Relaxed structures from a DFT study of an O vacancy near the interface of amorphous Al2O3 on amorphous SiO2

They can include metastable forms and reference structures, such as a clean host or a free molecule. Learned potentials proposed many of the starting structures, and made any amorphous part.

A periodic cell (Al104O295Si70, charge +2), relaxed in HSE06:
469
Lattice="11 11 0 -11 11 0 0 0 24.3453" pbc="T T T"
Al 2.349 8.367 0.1
Al -5.666 11.946 0.139
Al 2.401 19.191 0.101
Al 2.511 2.894 0.205
O 2.846 6.341 0.216
Al 5.308 12 0.194
Al 2.481 13.922 0.212
O 2.871 17.231 0.217
Si -3.854 7.368 0.268
O -6.799 8.569 0.34
O 1.09 1.879 0.405
Si 7.102 7.435 0.443
O 4.142 8.707 0.444
Si -2.065 5.099 0.458
O 1.046 12.967 0.46
Si -2.135 16.119 0.526
O -6.916 13.134 0.569
Al 6.011 15.769 0.568
O -8.63 10.089 0.723
O 2.292 10.254 0.702
O 4.023 13.155 0.651
Al -5.035 15.859 0.673
Al -0.45 2.757 0.837
Al -10.055 11.131 0.773
Al 0.812 11.225 0.778
Al -0.501 13.795 0.891
O -3.348 4.311 1.162
O -4.939 6.486 1.158
O -1.535 12.484 1.205
O 9.425 12.526 1.167
Al -1.142 18.648 1.203
Al -1.149 7.685 1.294
O -2.911 8.223 1.312
O -3.401 15.341 1.251
O 6.033 6.565 1.353
O 8.117 8.228 1.478
Al -7.094 9.83 1.641
O -1.378 5.941 1.701
Al 3.755 10.03 1.668
O -5.881 11.104 1.737
O 2.607 3.661 1.85
O 1.821 7.944 1.75
O 5.114 11.139 1.787
O 2.589 14.832 1.826
O -1.404 16.949 1.755
O 1.867 18.786 1.759
Al 2.425 6.294 1.955
Al 2.381 17.079 1.98
O -5.614 15.096 2.134
O 5.428 15.092 2.082
Al -6.858 13.914 2.24
O -0.003 3.562 2.343
Al 4.11 14.01 2.286
O -0.074 14.536 2.439
O -10.31 10.812 2.544
O 0.608 10.88 2.542
Al -2.546 12.224 2.537
Al 8.45 12.181 2.5
O -0.438 19.529 2.483
O -0.52 8.566 2.614
Al -3.633 9.047 2.838
O -3.53 10.79 2.784
O 7.464 10.765 2.85
Al 1.35 20.118 2.832
Al -5.582 6.711 2.886
O -5.258 8.419 2.888
Al 1.237 9.194 2.883
Al -3.911 4.059 2.961
Al -0.595 5.077 3.115
Al 5.488 6.681 3.112
Al 7.54 9.043 3.107
O -3.98 13.202 3.096
O 7.054 13.206 3.104
Al -3.964 15.023 3.058
O 1.332 5.554 3.156
O 3.731 6.43 3.179
O -7.904 9.704 3.213
Al -0.699 16.048 3.199
O 1.18 16.514 3.216
O 3.698 17.322 3.189
Al 1.499 3.668 3.344
O 3.121 9.761 3.282
Al -5.12 11.773 3.256
Al 5.867 11.811 3.307
O 6.039 8.274 3.443
Al 1.465 14.668 3.355
O -6.625 12.884 3.644
O -2.265 4.185 3.681
O 4.384 12.951 3.66
O -2.298 15.218 3.773
Al 0.338 0.794 3.936
O -4.575 5.598 3.895
Al 0.228 11.887 3.916
O 9.621 12.335 3.866
O -1.454 12.465 3.933
O 1.58 1.999 4.061
O -2.673 8.433 4.142
O 1.567 12.991 4.055
O -4.683 16.422 4.104
Al -0.765 19.03 4.118
O -0.963 6.356 4.234
O -1.075 17.364 4.326
Al -0.863 8.073 4.355
O 2.854 14.976 4.444
O 2.895 4.008 4.477
O 0.91 8.653 4.539
O 8.646 8.675 4.471
Al 2.874 5.755 4.648
O 0.901 19.515 4.56
Al -1.529 2.872 4.744
Al -7.157 10.144 4.727
O -5.494 10.709 4.654
O 5.517 10.839 4.788
Al 2.989 16.692 4.796
O -0.131 3.999 4.874
Al 3.907 10.035 4.864
Al -7.843 13.228 5.012
Al 3.158 13.224 5.023
Al -1.715 13.851 5.063
O -0.219 14.817 5.191
Al -1.734 5.335 5.424
O 0.084 10.957 5.447
O -10.747 10.842 5.473
Al -2.152 16.553 5.46
O -8.036 11.402 5.611
O 2.956 11.378 5.641
Al -4.757 5.927 5.717
O -7.485 8.696 5.697
O 3.556 8.536 5.789
O 4.417 16.696 5.78
O 4.262 5.94 5.852
Al -3.069 8.216 5.872
O -3.363 17.786 5.907
O 1.805 6.543 5.972
Al 1.788 8.307 5.963
O 8.264 10.478 6.035
Al -4.888 16.83 5.975
Al 1.834 19.232 6.022
O -2.403 3.752 6.117
O -2.988 6.367 6.073
O -3.026 10.09 6.1
O -2.754 14.959 6.113
O -0.764 2.005 6.194
O -4.883 7.701 6.194
O -1.198 8.151 6.196
Al 7.855 8.599 6.232
Al -4.579 10.932 6.186
Al 6.597 11.022 6.232
O 1.929 17.511 6.183
Al -1.518 10.973 6.296
Al 9.732 11.345 6.278
O -4.413 12.579 6.441
O -1.551 12.718 6.514
Al -9.409 11.03 6.644
Al 1.47 11.104 6.552
O 6.704 12.647 6.705
O -7.561 13.825 6.695
O 3.524 13.904 6.699
Al -0.257 3.651 6.814
O -0.562 5.457 6.848
O -5.196 15.273 6.823
O -1.005 16.779 6.845
O 6.245 9.373 6.907
Al -0.177 15.227 6.898
O 6.138 15.514 6.875
Al -6.305 8.39 6.973
Al -3.943 14.073 7.032
Al 7.253 14.201 7.123
Al 4.094 4.456 7.171
Al 4.185 7.37 7.225
Al 4.388 15.53 7.223
O 1.551 9.489 7.336
O -5.46 9.922 7.259
O 1.589 20.396 7.434
O 1.384 4.027 7.512
Al 1.347 5.781 7.539
O 1.447 15.261 7.522
O 5.815 6.767 7.597
Al -1.243 6.949 7.629
O 1.16 12.502 7.565
O -9.625 12.302 7.819
O -2.074 19.403 7.781
O -1.124 10.838 8.02
O 9.926 11.087 8.019
Al 1.864 16.903 8.01
O 3.221 5.948 8.127
Al 2.355 13.809 8.067
Al -0.561 12.577 8.222
O 3.642 16.951 8.227
Al -1.34 17.819 8.233
Al 2.422 2.742 8.263
O -0.95 14.357 8.291
O 3.948 8.767 8.373
O -0.877 3.087 8.464
O 0.394 7.004 8.459
O -2.284 8.209 8.494
O -7.057 8.74 8.596
O 0.402 17.841 8.65
Al -0.191 1.481 8.7
Al 5.675 9.523 8.678
O -2.254 5.781 8.796
O -3.763 14.238 8.83
O -2.706 16.795 8.84
Al 2.388 9.357 8.939
Al 8.891 9.877 8.855
O 7.447 14.391 8.918
O -7.025 14.64 8.935
O 4.364 14.747 8.932
Al -5.357 9.627 9.016
O 7.263 10.462 9.014
Al -8.64 9.286 9.134
Al -2.117 9.847 9.091
Al -4.348 17.523 9.225
O -3.748 10.431 9.292
Al -2.217 15.106 9.284
Al -1.965 4.127 9.379
Al -3.25 7.09 9.445
O 5.024 11.04 9.501
Al -5.34 14.553 9.65
O -4.798 7.962 9.657
O -5.995 11.177 9.684
O 6.046 8.163 9.773
O 1.99 13.707 9.792
Al 5.923 14.719 9.772
O 2.384 10.836 9.87
O -5.485 16.266 9.883
O 1.902 16.372 9.876
O 1.739 2.65 9.957
O -0.17 12.205 10.049
Al 3.847 16.344 10.002
Al 3.583 5.303 10.066
O -8.615 10.781 10.064
O 1.69 5.396 10.182
Al 0.658 6.853 10.204
O 1.909 8.158 10.242
O -0.106 0.901 10.348
Al 6.634 11.597 10.317
O -5.293 5.351 10.363
O 9.473 9.8 10.492
Al -4.361 11.678 10.471
Al 0.64 17.662 10.48
O 1.831 19.09 10.468
O -1.405 9.991 10.657
Al 1.587 12.257 10.706
O 8.259 12.108 10.821
O -2.729 12.29 10.818
O -1.3 15.206 10.759
O -1.039 18.168 10.769
O -1.109 4.159 10.914
Al 4.025 10.784 10.941
Al -9.395 12.175 10.969
O -5.158 13.435 11.013
O 5.91 13.421 10.982
O 4.032 6.775 11.137
Al -6.968 10.831 11.103
Si -1.333 11.533 11.058
Al 1.615 14.994 11.068
O -3.668 17.729 11.133
O -3.199 6.791 11.159
O -0.653 7.25 11.214
Si 9.576 11.257 11.153
O 4.005 17.8 11.16
Al 1.397 3.923 11.302
Al -5.124 6.993 11.251
Al 5.717 7.58 11.425
Si 2.92 7.916 11.544
O 3.262 4.101 11.628
O 3.834 9.197 11.639
O 3.328 15.133 11.583
Si 2.992 18.958 11.683
O -7.19 9.279 11.779
O 5.808 10.919 11.791
O -5.192 10.951 11.906
Si -2.24 18.076 11.875
O 3.023 11.861 11.972
O -3.383 3.965 12.079
O -7.899 11.962 12.102
O 1 13.55 12.082
O -3.424 14.94 12.123
O 0.94 16.504 12.057
Si -1.921 7.063 12.172
O 0.889 2.267 12.293
Si -1.878 15.341 12.266
Si -1.812 4.255 12.384
Si -4.611 13.979 12.51
Si 6.41 14.003 12.47
O -0.751 11.764 12.55
O 0.89 4.923 12.659
O 1.991 7.376 12.721
O 10.037 11.471 12.69
O -4.959 7.775 12.812
O -1.84 16.831 12.836
O -2.511 19.294 12.921
O 5.881 8.056 13.048
O 2.194 18.541 13.016
O -1.757 5.713 13.05
Si 3.689 4.045 13.222
O -2.378 8.246 13.164
Si -0.158 13.126 13.201
O -5.703 14.924 13.219
Si 3.69 14.97 13.17
O 5.306 14.956 13.193
Si -0.343 1.854 13.315
O -1.162 14.359 13.303
O -1.352 3.091 13.371
Si 6.113 11.266 13.362
O -4.175 12.726 13.433
O 6.772 12.749 13.405
Si -4.898 11.26 13.471
Si 1.604 17.092 13.458
Si 1.642 5.994 13.566
Si 3.25 12.001 13.607
Si -7.739 12.126 13.743
Si -3.88 8.429 13.807
Si 7.165 8.571 13.851
O 3.214 13.591 13.877
O 2.848 16.14 13.914
O 3.095 5.341 13.983
O 4.653 11.352 14.04
O -7.845 13.714 13.994
O -4.065 10.046 14.072
O 7.071 10.194 14.05
O -6.325 11.494 14.185
O 2.127 11.174 14.397
O -8.857 11.255 14.482
O 0.509 17.282 14.597
O 0.221 12.796 14.721
O 0.719 6.45 14.781
O -0.011 1.555 14.85
O -3.933 7.754 15.267
O 7.221 7.882 15.3
Si 1.06 11.662 15.522
Si -9.966 11.601 15.616
O 0.197 10.448 16.097
Si -0.068 17.467 16.099
Si 0.021 6.563 16.222
O 0.373 21.273 16.19
O -0.611 8.039 16.426
O -1.257 16.409 16.395
O -0.647 18.955 16.37
O -1.158 5.477 16.464
O 1.84 12.335 16.737
O -9.267 12.405 16.793
Si -4.115 7.841 16.863
Si 6.904 7.891 16.885
O 1.159 17.22 17.1
O -5.586 7.283 17.232
O 5.424 7.326 17.226
Si -0.289 9.397 17.236
O 1.176 6.321 17.307
O -3.9 9.413 17.311
Si -0.283 20.26 17.258
O 7.092 9.451 17.373
O -3.179 6.73 17.571
O -2.879 12.186 17.574
O 8.208 12.197 17.633
O 1.67 14.729 17.627
O -3.2 17.738 17.573
O 1.706 3.782 17.723
Si -2.188 16.5 17.73
Si -2.126 5.531 17.774
O -7.789 8.291 17.938
O 3.23 8.317 17.93
O -2.861 15.01 17.919
O -2.761 4.02 17.956
O -1.542 10.005 18.031
O 9.479 9.955 18.006
Si 1.833 2.246 18.142
Si -3.033 10.592 18.066
Si 8.012 10.604 18.104
Si 1.866 13.209 18.076
Si 1.857 16.233 18.154
O 3.418 16.658 18.166
Si 1.889 5.276 18.288
O 3.455 5.699 18.282
Si -6.776 7.068 18.266
Si 4.255 7.12 18.299
O 0.763 9.057 18.399
O 0.7 19.841 18.457
Si -3.028 13.516 18.56
Si 8.055 13.535 18.61
O -7.727 12.97 18.824
O 3.301 13.025 18.802
O -1.239 6.053 19.031
Si -8.804 8.944 19.003
Si 2.244 9.02 18.987
O -1.255 17.014 18.952
O 0.748 12.687 19.149
O 0.729 1.727 19.23
O -8.443 10.484 19.207
O 2.686 10.532 19.195
O -4.504 13.272 19.217
O 6.574 13.304 19.258
O -3.708 10.768 19.54
O 7.348 10.79 19.583
O 1.137 16.302 19.613
O 1.149 5.29 19.737
O -6.29 7.152 19.825
O -1.964 13.436 19.799
O -1.91 2.446 19.873
O 4.742 7.266 19.859
Si -7.699 11.739 19.876
Si 3.354 11.813 19.876
O -6.191 11.346 20.15
Si -4.697 11.925 20.12
O 4.858 11.445 20.192
Si 6.371 11.96 20.161
Si -0.311 16.724 20.232
Si -0.307 5.74 20.318
O 2.393 8.182 20.374
O 2.374 19.109 20.379
Si 0.793 12.345 20.75
Si 0.793 1.364 20.824
O -1.218 4.683 21.123
Si -7.309 7.453 21.05
Si 3.698 7.522 21.082
O 2.382 12.218 21.132
O -1.199 15.663 21.053
O -0.015 11.03 21.201
O -8.618 12.169 21.166
Si -1.433 14.101 21.188
O -0.041 0.073 21.302
Si -1.4 3.117 21.266
O -0.021 17.835 21.337
O -0.004 6.835 21.432
O 0.082 2.561 21.638
O -4.439 12.295 21.645
O 0.036 13.517 21.558
O 6.631 12.288 21.693
O 3.36 6.189 21.932
O 3.37 17.142 21.93
O -6.618 8.531 22.03
O 4.39 8.546 22.132
O -1.097 8.957 22.173
O -1.078 19.943 22.186
O -2.491 13.83 22.379
O -2.447 2.805 22.457
Si -0.889 10.515 22.482
Si 10.117 10.487 22.572
O -2.317 11.24 22.643
Si -0.005 18.804 22.614
Si 0.003 7.869 22.656
O 8.688 11.204 22.795
Si -3.316 12.491 22.772
Si 7.712 12.482 22.855
O 1.511 8.363 22.966
O 1.5 19.243 22.999
O 2.528 4.051 23.31
Si 3.429 5.373 23.322
Si -5.938 9.077 23.349
O 2.5 14.996 23.254
Si 3.437 16.291 23.292
Si 5.034 9.15 23.448
O -5.945 10.649 23.406
O 5.016 10.725 23.439
O -4.493 8.354 23.55
O 4.965 15.832 23.594
O 4.967 4.983 23.668
O 6.477 8.45 23.747
O -2.957 6.186 23.93
O -0.147 10.602 23.892
O -0.574 18.219 24.021
O -0.129 21.496 23.983
O -0.505 7.358 24.107
O -3.054 17.238 24.058
O -0.99 4.113 24.221
O -4.125 12.65 24.164
O 6.848 12.697 24.213
O -1.084 15.12 24.269

A periodic cell (Al104O295Si70, charge +1, net moment 1 μB), relaxed in HSE06:
469
Lattice="11 11 0 -11 11 0 0 0 24.3453" pbc="T T T"
Al 2.359 8.352 0.099
Al -5.667 11.952 0.137
Al 2.39 19.235 0.083
Al 2.507 2.899 0.2
O 2.851 6.324 0.206
Al 5.299 11.986 0.188
Al 2.474 13.917 0.222
O 2.865 17.245 0.228
Si -3.864 7.363 0.277
O 1.084 1.894 0.391
Si 7.112 7.412 0.397
O -6.803 8.581 0.352
O 4.155 8.686 0.432
O 1.041 12.948 0.446
Si -2.076 5.095 0.459
Si -2.122 16.117 0.504
O -8.612 10.137 0.637
O -6.923 13.136 0.564
O 4.024 13.15 0.629
Al -5.019 15.832 0.644
Al 6 15.765 0.576
O 2.312 10.231 0.7
Al -10.054 11.142 0.738
Al -0.458 2.759 0.827
Al 0.835 11.206 0.778
Al -0.5 13.791 0.888
O 9.407 12.534 1.139
O -3.355 4.307 1.165
O -4.946 6.482 1.168
O -1.553 12.492 1.187
O -3.384 15.326 1.228
O 6.041 6.536 1.303
Al -1.153 7.674 1.296
O -2.913 8.22 1.312
Al -1.15 18.679 1.297
O 8.089 8.227 1.44
Al -7.127 9.879 1.615
O -1.388 5.933 1.703
O 1.826 7.922 1.744
Al 3.775 9.989 1.682
O -5.877 11.112 1.729
O -1.411 16.95 1.734
O 1.816 18.828 1.719
O 2.612 3.683 1.837
O 5.095 11.14 1.782
O 2.584 14.784 1.838
Al 2.413 6.26 1.944
Al 2.36 17.14 1.986
O -5.599 15.088 2.116
O 5.422 15.079 2.084
Al -6.856 13.924 2.236
O -0.006 3.554 2.334
Al 4.109 13.987 2.276
O -0.075 14.537 2.429
O -10.304 10.813 2.497
O 0.612 10.859 2.535
Al -2.545 12.219 2.531
Al 8.454 12.177 2.486
O -0.513 8.544 2.616
O -0.498 19.543 2.612
Al -3.627 9.041 2.849
O -3.529 10.784 2.781
O 7.441 10.777 2.798
Al -5.588 6.704 2.9
O -5.235 8.398 2.924
Al 1.243 9.172 2.883
Al 1.296 20.103 2.852
Al -3.915 4.049 2.969
Al 7.454 9.045 3.04
Al -3.947 15.027 3.044
Al -0.602 5.062 3.115
O 1.313 5.541 3.15
Al 5.471 6.68 3.055
O -3.973 13.199 3.096
O 7.062 13.204 3.11
O 3.721 6.396 3.16
O -7.912 9.728 3.18
Al -0.695 16.074 3.169
O 1.179 16.515 3.189
O 3.683 17.34 3.191
Al 1.496 3.662 3.34
O 5.903 8.325 3.283
O 3.108 9.744 3.285
Al -5.12 11.771 3.256
Al 5.872 11.807 3.298
Al 1.458 14.664 3.36
O -6.612 12.895 3.636
O -2.264 4.174 3.692
O 4.392 12.95 3.662
O 9.642 12.328 3.835
O -2.281 15.204 3.756
Al 0.359 0.787 3.902
O -4.583 5.58 3.9
Al 0.243 11.87 3.911
O -1.441 12.441 3.919
O 1.603 1.99 4.029
O 1.584 12.971 4.036
O -2.658 8.426 4.144
O -4.671 16.454 4.069
O -0.965 6.334 4.241
O -1.082 17.363 4.298
Al -0.802 19.086 4.347
Al -0.858 8.052 4.361
O 8.47 8.625 4.394
O 2.896 4.002 4.469
O 0.913 8.633 4.54
O 2.832 14.983 4.464
O 1.003 19.496 4.506
Al 2.889 5.745 4.647
O -5.502 10.699 4.647
Al -7.173 10.117 4.713
Al -1.536 2.836 4.754
O 5.528 10.821 4.769
Al 2.973 16.704 4.808
O -0.131 3.958 4.879
Al 3.92 10.021 4.857
Al -7.829 13.223 5.006
Al 3.161 13.223 5.019
Al -1.698 13.831 5.043
O -0.18 14.754 5.179
Al -1.748 5.309 5.42
O -10.683 10.856 5.448
O 0.094 10.94 5.444
Al -2.127 16.533 5.436
O -7.999 11.414 5.609
O 2.966 11.363 5.636
Al -4.766 5.915 5.723
O -7.526 8.694 5.713
O 4.275 5.931 5.844
O 3.567 8.523 5.786
O 4.412 16.688 5.781
Al -3.074 8.203 5.871
O -3.331 17.743 5.941
O 1.81 6.529 5.963
Al 1.8 8.293 5.96
O 8.29 10.475 6.006
Al -4.867 16.829 5.961
Al 1.745 19.226 6.049
O -2.412 3.729 6.12
O -2.995 6.353 6.069
O -3.031 10.076 6.1
O -2.741 14.927 6.083
O -0.784 1.964 6.21
O -4.892 7.69 6.196
O -1.2 8.136 6.199
Al 7.944 8.586 6.204
Al -4.589 10.919 6.182
Al 6.619 10.999 6.211
O 1.929 17.498 6.206
Al -1.515 10.951 6.29
Al 9.784 11.272 6.279
Al 1.483 11.09 6.547
O -4.419 12.561 6.468
O -1.544 12.694 6.505
Al -9.365 11.035 6.644
O 6.683 12.627 6.69
O -7.554 13.837 6.692
O 3.534 13.885 6.698
Al -0.258 3.625 6.812
O -0.568 5.435 6.839
O -5.173 15.265 6.801
O -0.978 16.697 6.821
O 6.269 9.373 6.911
Al -0.146 15.164 6.884
O 6.13 15.5 6.882
Al -6.33 8.384 6.962
Al -3.923 14.062 7.022
Al 7.238 14.174 7.117
Al 4.121 4.461 7.162
Al 4.206 7.376 7.224
Al 4.377 15.52 7.221
O 1.562 9.474 7.334
O -5.468 9.907 7.254
O 1.38 4.018 7.518
Al 1.35 5.768 7.527
O -9.389 9.425 7.465
O 1.466 15.237 7.534
O 5.822 6.755 7.591
Al -1.245 6.925 7.624
O 1.173 12.482 7.57
O -9.614 12.307 7.82
O -2.175 19.379 7.886
O -1.119 10.813 8.015
O 9.942 11.041 8.03
Al 1.853 16.891 8.011
O 3.229 5.954 8.12
Al 2.379 13.791 8.08
Al -1.326 17.824 8.111
Al -0.553 12.549 8.219
O 3.637 16.932 8.237
Al 2.436 2.748 8.261
O -0.931 14.321 8.292
O 3.967 8.77 8.374
O -0.877 3.07 8.466
O 0.393 6.978 8.458
O -2.281 8.187 8.494
O -7.047 8.723 8.608
Al -0.2 1.456 8.678
Al 5.703 9.533 8.675
O 0.378 17.817 8.662
O -2.265 5.759 8.784
O -3.734 14.253 8.822
O -2.658 16.803 8.831
Al 2.404 9.351 8.936
Al 8.886 9.859 8.896
O 7.433 14.364 8.917
O -6.994 14.662 8.928
O 4.348 14.723 8.936
Al -5.36 9.604 9.008
O 7.273 10.487 9.039
Al -8.63 9.284 9.137
Al -2.119 9.826 9.083
Al -4.295 17.545 9.195
O -3.75 10.411 9.28
Al -2.178 15.12 9.27
Al -1.977 4.105 9.37
Al -3.248 7.069 9.444
O 5.03 11.042 9.512
Al -5.304 14.574 9.643
O -4.791 7.944 9.663
O -5.996 11.153 9.682
O 6.068 8.164 9.77
O 1.985 13.695 9.802
Al 5.91 14.7 9.77
O 2.387 10.829 9.868
O -5.444 16.29 9.883
O 1.897 16.366 9.89
O 1.792 2.652 9.967
Al 3.615 5.32 10.043
Al 3.837 16.334 10.007
O -8.61 10.773 10.079
O -0.169 12.176 10.051
O 1.72 5.392 10.189
Al 0.673 6.838 10.2
O 1.921 8.147 10.235
O -0.102 0.924 10.346
Al 6.64 11.604 10.336
O -5.298 5.332 10.364
O 9.473 9.818 10.531
Al -4.364 11.662 10.453
Al 0.635 17.659 10.486
O 1.844 19.079 10.462
O -1.414 9.967 10.654
Al 1.584 12.243 10.707
O -2.731 12.27 10.807
O -1.262 15.229 10.754
O -1.149 4.157 10.911
Al 4.025 10.783 10.943
O 8.26 12.128 10.856
O -0.973 18.21 10.903
Al -9.383 12.175 10.963
O -5.157 13.427 10.994
O 5.91 13.421 11.001
O 4.052 6.785 11.128
Al -6.965 10.816 11.105
Si -1.339 11.509 11.053
Al 1.602 14.982 11.074
O -3.617 17.744 11.14
O -3.189 6.771 11.159
Al -5.121 6.976 11.248
O -0.638 7.238 11.211
Si 9.584 11.28 11.167
O 4.01 17.788 11.168
Al 1.462 3.918 11.307
Al 5.759 7.546 11.411
Si 2.933 7.917 11.543
O 3.308 4.109 11.633
O 3.318 15.119 11.595
O 3.807 9.216 11.664
Si 2.992 18.948 11.684
O -7.192 9.269 11.797
O 5.805 10.92 11.805
O -5.184 10.942 11.899
Si -2.211 18.082 11.93
O 3.021 11.862 11.972
O -3.397 3.972 12.135
O -7.879 11.961 12.104
O 0.987 13.528 12.085
O -3.411 14.925 12.055
O 0.941 16.468 12.079
Si -1.909 7.052 12.166
O 0.918 2.274 12.292
Si -1.872 15.34 12.252
Si -1.82 4.252 12.389
O -0.765 11.739 12.55
Si -4.591 13.97 12.483
Si 6.4 13.999 12.492
O 0.922 4.91 12.659
O 2.008 7.365 12.719
O 10.066 11.487 12.701
O -4.951 7.768 12.806
O -1.864 16.806 12.878
O 5.881 8.044 13.035
O 2.188 18.525 13.013
O -2.507 19.288 12.981
O -1.737 5.71 13.055
Si 3.728 4.047 13.225
O -2.369 8.234 13.161
Si -0.176 13.106 13.193
O -5.663 14.92 13.221
O 5.289 14.943 13.215
Si 3.676 14.961 13.181
Si -0.313 1.871 13.316
O -1.188 14.334 13.288
O -1.331 3.099 13.376
Si 6.098 11.261 13.376
O -4.151 12.721 13.41
O 6.759 12.743 13.429
Si -4.878 11.257 13.458
Si 1.602 17.078 13.465
Si 1.668 5.984 13.564
Si 3.235 11.997 13.607
Si -7.713 12.127 13.74
Si -3.872 8.422 13.797
Si 7.147 8.564 13.865
O 3.191 13.584 13.889
O 2.85 16.136 13.934
O 3.124 5.34 13.989
O -7.812 13.716 13.995
O -4.047 10.041 14.062
O 7.043 10.185 14.075
O 4.636 11.35 14.05
O -6.299 11.498 14.186
O 2.11 11.17 14.396
O -8.829 11.256 14.485
O 0.513 17.276 14.612
O 0.195 12.787 14.719
O 0.742 6.436 14.782
O 0.026 1.577 14.853
O -3.943 7.753 15.261
O 7.188 7.87 15.314
Si 1.045 11.665 15.519
Si -9.943 11.604 15.611
O 0.19 10.449 16.103
Si -0.066 17.469 16.108
Si 0.028 6.558 16.213
O 0.379 21.279 16.176
O -0.605 8.035 16.411
O -1.255 16.414 16.417
O -0.645 18.96 16.369
O -1.155 5.475 16.455
O 1.822 12.351 16.729
O -9.24 12.39 16.798
Si -4.123 7.838 16.857
Si 6.893 7.887 16.898
O 1.155 17.227 17.12
O -5.588 7.273 17.244
O 5.415 7.321 17.238
Si -0.298 9.391 17.231
Si -0.279 20.269 17.247
O 1.171 6.32 17.313
O -3.914 9.412 17.303
O 7.088 9.447 17.384
O -3.177 6.733 17.56
O -2.883 12.184 17.574
O 8.203 12.199 17.622
O -3.209 17.736 17.586
O 1.711 3.78 17.707
O 1.658 14.735 17.657
Si -2.125 5.533 17.764
Si -2.185 16.508 17.751
O -2.763 4.023 17.947
O -7.785 8.296 17.943
O 3.214 8.308 17.925
O -2.849 15.011 17.943
O -1.557 9.991 18.022
O 9.48 9.965 17.991
Si 1.841 2.247 18.137
Si -3.044 10.588 18.059
Si 8.012 10.607 18.1
Si 1.857 13.208 18.078
Si 1.846 16.242 18.18
O 3.409 16.663 18.192
Si 1.882 5.269 18.287
O 3.447 5.693 18.292
Si -6.779 7.071 18.281
Si 4.242 7.117 18.304
O 0.748 9.053 18.4
O 0.703 19.856 18.45
Si -3.025 13.51 18.567
Si 8.048 13.537 18.598
O -7.725 12.978 18.837
O 3.296 13.013 18.792
O -1.241 6.058 19.022
Si -8.804 8.948 19.005
Si 2.229 9.009 18.984
O -1.26 17.041 18.972
O 0.727 1.738 19.217
O -8.438 10.487 19.215
O 2.679 10.519 19.196
O 0.747 12.671 19.15
O -4.503 13.27 19.219
O 6.564 13.307 19.24
O -3.722 10.761 19.532
O 7.356 10.801 19.581
O 1.123 16.319 19.636
O 1.135 5.27 19.733
O -6.296 7.162 19.84
O -1.962 13.407 19.805
O -1.922 2.446 19.865
O 4.731 7.271 19.86
Si -7.704 11.745 19.887
Si 3.353 11.802 19.867
Si -4.697 11.923 20.124
O -6.196 11.357 20.168
O 4.859 11.434 20.169
Si 6.367 11.967 20.151
Si -0.317 5.734 20.314
Si -0.327 16.732 20.258
O 2.372 8.164 20.366
O 2.362 19.105 20.377
Si 0.778 1.373 20.811
Si 0.798 12.342 20.754
O -1.229 15.649 21.035
O -1.245 4.685 21.11
Si -7.323 7.456 21.064
Si 3.682 7.518 21.081
O 2.388 12.211 21.127
O -0.014 11.035 21.219
O -8.636 12.172 21.168
Si -1.43 14.088 21.188
O -0.074 0.087 21.262
Si -1.415 3.118 21.26
O -0.006 6.823 21.431
O -0.053 17.805 21.401
O 0.05 13.528 21.549
O 0.072 2.573 21.625
O -4.421 12.287 21.645
O 6.613 12.311 21.68
O 3.362 6.179 21.924
O 3.36 17.143 21.94
O -6.639 8.539 22.044
O 4.358 8.557 22.121
O -1.089 8.949 22.166
O -1.085 19.952 22.155
O -2.476 13.812 22.386
O -2.457 2.805 22.451
Si -0.884 10.503 22.497
Si 10.098 10.497 22.541
Si -0.028 18.822 22.646
Si 0.003 7.856 22.659
O -2.315 11.222 22.663
O 8.663 11.202 22.766
Si -3.308 12.48 22.782
Si 7.694 12.484 22.847
O 1.513 8.343 22.967
O 1.491 19.248 22.98
O 2.522 4.042 23.291
Si 3.432 5.357 23.312
O 2.487 15.003 23.27
Si 3.425 16.298 23.31
Si -5.942 9.078 23.36
Si 5.037 9.134 23.434
O -5.929 10.651 23.402
O 5.039 10.709 23.428
O -4.503 8.342 23.552
O 4.955 15.84 23.6
O -6.033 15.949 23.645
O 6.473 8.41 23.688
O -2.968 6.183 23.933
O -0.14 10.575 23.905
O -0.131 21.529 23.938
O -3.044 17.213 24.013
O -0.514 7.347 24.105
O -0.595 18.32 24.081
O -0.999 4.118 24.213
O -4.13 12.66 24.161
O 6.833 12.697 24.203
O -1.061 15.123 24.254
